Relaxed surfaces of YbBr2 (Pnnm)

Miller indices refer to the conventional cell with roughly a = 6.5 Å, b = 6.9 Å, c = 4.4 Å. A slab's termination, or an adsorbate's site, needn't be the most stable one. Unless it was free, the lattice is the bulk crystal's, which may come from another functional.

A (101) slab (20 Br and 10 Yb atoms), relaxed in r2SCAN with the first 12 atoms held:
30
Lattice="6.9593 0 0 0 7.8639 0 0 0 32.291" pbc="T T F"
Br 5.83 2.197 13.878
Br 4.609 6.129 13.878
Yb 3.48 0.759 14.815
Yb 0 4.691 14.815
Br 2.35 3.253 15.753
Br 1.129 7.185 15.753
Br 4.609 0.611 17.476
Br 5.83 4.543 17.476
Yb 3.48 3.105 18.413
Yb 0 7.037 18.413
Br 1.129 1.667 19.351
Br 2.35 5.598 19.351
Br 3.015 1.535 6.906
Br 0.464 5.467 6.906
Yb 2.214 3.819 8.347
Yb 1.265 7.751 8.347
Br 4.609 3.831 10.091
Br 5.83 7.763 10.091
Yb 6.873 2.335 11.201
Yb 3.566 6.267 11.201
Br 2.333 0.882 12.137
Br 1.147 4.813 12.137
Br 4.737 3.018 20.884
Br 5.702 6.95 20.884
Yb 6.94 1.425 22.297
Yb 3.499 5.357 22.297
Br 1.215 3.866 22.67
Br 2.265 7.798 22.67
Br 5.525 1.056 24.435
Br 4.914 4.988 24.435

A (201) slab (40 Br and 20 Yb atoms), relaxed in r2SCAN:
60
Lattice="10.8248 0 0 0 13.9185 0 0 0 28.4191" pbc="T T F"
Br 4.501 9.212 7.435
Br 9.301 11.252 7.67
Yb 6.72 10.55 8.394
Br 0.969 1.493 8.572
Br 0.776 7.982 8.821
Br 5.802 13.198 8.893
Br 5.944 5.838 9.016
Yb 3.458 7.19 9.193
Yb 3.134 0.117 9.561
Yb 10.489 10.253 10.076
Br 8.002 2.367 10.157
Br 2.338 11.453 10.219
Yb 10.614 3.339 10.418
Br 2.408 4.661 10.442
Br 7.829 9.276 10.598
Yb 6.972 0.129 11.517
Yb 6.834 6.726 11.512
Br 9.562 5.779 11.625
Br 9.563 12.765 11.599
Br 4.253 8.122 11.72
Br 4.247 1.207 11.835
Br 0.403 9.32 12.785
Br 5.739 11.63 12.827
Br 0.528 2.335 12.945
Yb 3.05 10.471 12.881
Br 5.833 4.486 12.982
Yb 3.114 3.612 13.074
Br 7.512 7.924 14.132
Yb 10.224 0 14.21
Br 7.575 1.099 14.174
Yb 10.224 6.959 14.21
Br 2.047 12.82 14.245
Br 2.111 5.994 14.287
Yb 6.508 10.307 15.345
Br 3.79 9.432 15.437
Yb 6.573 3.447 15.538
Br 9.094 11.583 15.474
Br 3.884 2.289 15.592
Br 9.219 4.598 15.634
Br 5.376 12.712 16.584
Br 5.37 5.797 16.699
Br 0.06 1.153 16.82
Br 0.061 8.139 16.794
Yb 2.788 7.193 16.907
Yb 2.65 13.789 16.902
Br 1.793 4.643 17.821
Br 7.215 9.258 17.977
Yb 9.834 10.58 18.001
Br 7.284 2.466 18.2
Yb 9.959 3.665 18.343
Br 1.621 11.552 18.262
Yb 6.489 13.801 18.858
Yb 6.165 6.729 19.226
Br 3.679 8.081 19.404
Br 3.821 0.721 19.526
Br 8.847 5.937 19.598
Br 8.653 12.425 19.847
Yb 2.902 3.368 20.025
Br 0.321 2.667 20.749
Br 5.122 4.706 20.984

A (101) slab (20 Br and 10 Yb atoms), relaxed in r2SCAN:
30
Lattice="6.9593 0 0 0 7.8639 0 0 0 31.506" pbc="T T F"
Br 4.688 3.829 7.53
Br 5.751 7.761 7.53
Yb 6.73 2.26 8.691
Yb 3.709 6.192 8.691
Br 2.277 0.807 9.442
Br 1.203 4.739 9.442
Br 5.819 2.211 11.352
Br 4.62 6.143 11.352
Yb 3.414 0.795 12.125
Yb 0.066 4.727 12.125
Br 2.365 3.287 13.098
Br 1.115 7.219 13.098
Br 4.585 0.603 14.797
Br 5.853 4.535 14.797
Yb 3.48 3.105 15.753
Yb 0 7.037 15.753
Br 1.106 1.674 16.709
Br 2.374 5.606 16.709
Br 4.594 2.922 18.408
Br 5.845 6.854 18.408
Yb 6.894 1.482 19.381
Yb 3.545 5.414 19.381
Br 2.339 0.066 20.154
Br 1.14 3.998 20.154
Br 5.757 1.471 22.064
Br 4.682 5.403 22.064
Yb 3.25 0.017 22.815
Yb 0.23 3.949 22.815
Br 2.271 2.38 23.976
Br 1.208 6.312 23.976

A (011) slab (20 Br and 10 Yb atoms), relaxed in r2SCAN with the first 10 atoms held:
30
Lattice="6.5876 0 0 0 8.1778 0 0 0 32.2798" pbc="T T F"
Br 4.871 1.667 13.695
Br 5.011 5.756 13.695
Yb 0 3.667 14.93
Yb 3.294 7.756 14.93
Br 1.577 1.578 16.164
Br 1.717 5.667 16.164
Br 5.011 3.5 17.35
Br 4.871 7.589 17.35
Yb 0 1.411 18.584
Yb 3.294 5.5 18.584
Br 0.55 2.56 6.84
Br 2.744 6.649 6.84
Yb 1.21 0.279 8.351
Yb 2.084 4.368 8.351
Br 5.289 0.087 9.887
Br 4.592 4.176 9.887
Yb 3.399 1.906 11.243
Yb 6.483 5.995 11.243
Br 1.448 3.787 12.399
Br 1.846 7.875 12.399
Br 1.81 3.342 19.598
Br 1.484 7.431 19.598
Br 4.934 1.192 20.795
Br 4.948 5.281 20.795
Yb 3.372 3.282 22.408
Yb 6.51 7.371 22.408
Br 1.655 1.231 23.023
Br 1.638 5.32 23.023
Br 5.068 3.25 24.352
Br 4.813 7.339 24.352

A (100) slab (16 Br and 8 Yb atoms), relaxed in r2SCAN:
24
Lattice="8.5896 0 0 0 6.9593 0 0 0 28.2754" pbc="T T F"
Br 4.276 4.283 7.499
Br 8.57 4.303 7.508
Yb 2.129 3.676 9.202
Yb 6.423 3.677 9.202
Br 4.276 2.367 10.731
Br 8.57 2.361 10.722
Br 2.13 5.975 10.875
Br 6.421 5.976 10.874
Yb 4.276 0.101 12.501
Yb 8.57 0.098 12.498
Br 2.126 1.163 14.113
Br 6.424 1.161 14.115
Br 4.276 4.642 14.128
Br 8.568 4.641 14.125
Yb 2.127 3.58 15.74
Yb 6.422 3.578 15.743
Br 4.273 2.495 17.365
Br 8.571 2.496 17.367
Br 2.127 5.847 17.51
Br 6.422 5.84 17.519
Yb 4.274 0.197 19.039
Yb 8.57 0.197 19.039
Br 2.127 0.803 20.741
Br 6.422 0.823 20.733
